Relaxed point defects in TiMo2 (P-3m1)

Each is one defect in a periodic cell, named by the atoms that it adds and removes. Nearby atoms may have rearranged, and its site needn't be the most stable one. Unless it was free, the lattice is the bulk crystal's, which may come from another functional.

One Ti vacancy (Mo42Ti20), relaxed in r2SCAN:
62
Lattice="2.2375 -3.8755 -8.1297 0 -7.7509 8.1297 -11.1875 3.8755 0" pbc="T T T"
Mo -6.71 -1.294 -7.223
Ti -4.472 -2.597 -6.352
Ti 0.018 -2.559 -6.357
Mo -2.226 -3.872 -5.365
Mo -8.933 0 -5.361
Mo 0.009 -5.162 -4.586
Mo -6.718 -1.297 -4.575
Mo -2.237 -1.284 -4.581
Mo -8.943 -2.595 -3.564
Mo -4.475 -2.598 -3.553
Mo 0.009 -2.573 -3.556
Mo -2.226 -6.448 -3.527
Mo -0.006 -7.747 -2.777
Mo -6.697 -3.903 -2.775
Mo -2.235 -3.876 -2.772
Mo -8.938 0.023 -2.768
Mo -4.488 0.018 -2.769
Ti -8.936 -5.179 -1.784
Ti -4.467 -5.212 -1.787
Ti 0.005 -5.166 -1.784
Ti -6.711 -1.291 -1.783
Ti -2.241 -1.281 -1.78
Mo -6.709 -6.507 -0.959
Mo -8.937 -2.593 -0.967
Mo -4.477 -2.586 -0.956
Mo -6.748 1.307 -0.954
Mo -2.222 -6.447 -0.949
Mo 0.032 -2.565 -0.949
Ti 2.23 -11.606 0.002
Ti 0.006 -7.757 -0.013
Ti -4.466 -7.743 0.042
Ti -6.7 -3.888 -0.013
Ti -2.252 -3.88 -0.021
Ti -8.94 -0.027 0.002
Ti -4.474 0.015 -0.007
Mo -2.247 -9.032 0.939
Mo -4.496 -5.166 0.938
Mo 0.008 -5.168 0.947
Mo -2.242 -1.287 0.949
Mo -8.927 -5.159 0.959
Mo -6.705 -1.322 0.956
Ti -6.705 -6.446 1.795
Ti -2.251 -6.444 1.774
Ti -8.928 -2.61 1.782
Ti -4.483 -2.586 1.776
Ti -0.003 -2.593 1.759
Mo -4.488 -7.758 2.769
Mo 0.003 -7.741 2.771
Mo -2.245 -3.864 2.759
Mo -8.947 -0.011 2.758
Mo -6.7 -3.872 2.884
Mo 0.006 -5.174 3.546
Mo -8.93 -5.16 3.589
Mo -4.479 -5.156 3.559
Mo -6.704 -1.304 3.559
Mo -6.701 -6.457 4.596
Mo -2.257 -6.442 4.577
Mo -8.938 -2.585 4.587
Mo 0.022 -7.755 5.361
Mo -8.934 -5.164 6.381
Ti -4.51 -5.128 6.354
Mo -2.245 -6.448 7.177

One Mo vacancy (Mo41Ti21), relaxed in r2SCAN:
62
Lattice="2.2375 -3.8755 -8.1297 0 -7.7509 8.1297 -11.1875 3.8755 0" pbc="T T T"
Mo -6.727 -1.269 -7.17
Ti -4.476 -2.584 -6.355
Ti 0.047 -2.558 -6.375
Mo -2.238 -3.876 -5.359
Mo -8.95 0.005 -5.353
Mo -0.005 -5.156 -4.578
Mo -6.713 -1.279 -4.573
Mo -2.227 -1.298 -4.575
Mo -2.247 -6.465 -3.552
Mo -8.952 -2.578 -3.555
Mo 0.002 -2.583 -3.558
Mo -4.476 -2.581 -3.549
Mo 0.006 -7.754 -2.771
Mo -6.718 -3.879 -2.765
Mo -2.238 -3.876 -2.765
Mo -8.953 0.012 -2.768
Mo -4.477 0 -2.769
Ti -8.945 -5.167 -1.779
Ti -4.477 -5.172 -1.76
Ti -0.001 -5.167 -1.763
Ti -6.72 -1.294 -1.759
Ti -2.237 -1.285 -1.76
Mo -6.692 -6.47 -0.962
Mo -8.952 -2.559 -0.966
Mo -2.236 -6.464 -0.946
Mo -4.48 -2.585 -0.943
Mo -0.002 -2.578 -0.943
Mo -6.714 1.291 -0.936
Ti -0.002 -7.755 -0.036
Ti -4.483 -7.749 0.023
Ti -6.714 -3.876 -0.027
Ti -2.236 -3.877 0.009
Ti -8.949 -0.007 0.022
Ti -4.472 0.009 0.021
Mo -2.213 -9.042 0.956
Mo -4.496 -5.171 0.955
Mo 0.017 -5.189 0.957
Mo -6.725 -1.318 0.955
Mo -2.228 -1.266 0.956
Ti -2.22 -6.464 1.762
Ti -6.753 -6.426 1.765
Ti -8.958 -2.637 1.753
Ti -4.483 -2.592 1.758
Ti -0.002 -2.574 1.766
Mo 0.002 -7.756 2.776
Mo -4.473 -7.748 2.769
Mo -6.714 -3.877 2.777
Mo -2.238 -3.874 2.766
Mo -8.949 0 2.769
Mo -8.951 -5.169 3.532
Mo -4.479 -5.174 3.553
Mo 0.013 -5.17 3.554
Mo -6.722 -1.3 3.554
Mo -6.714 -6.458 4.577
Mo -2.225 -6.461 4.573
Mo -8.954 -2.584 4.566
Mo 0.01 -7.748 5.368
Mo -6.717 -3.884 5.362
Ti -8.953 -5.166 6.38
Ti -4.471 -5.169 6.366
Mo -2.254 -6.473 7.166
Ti -11.18 -3.879 8.105
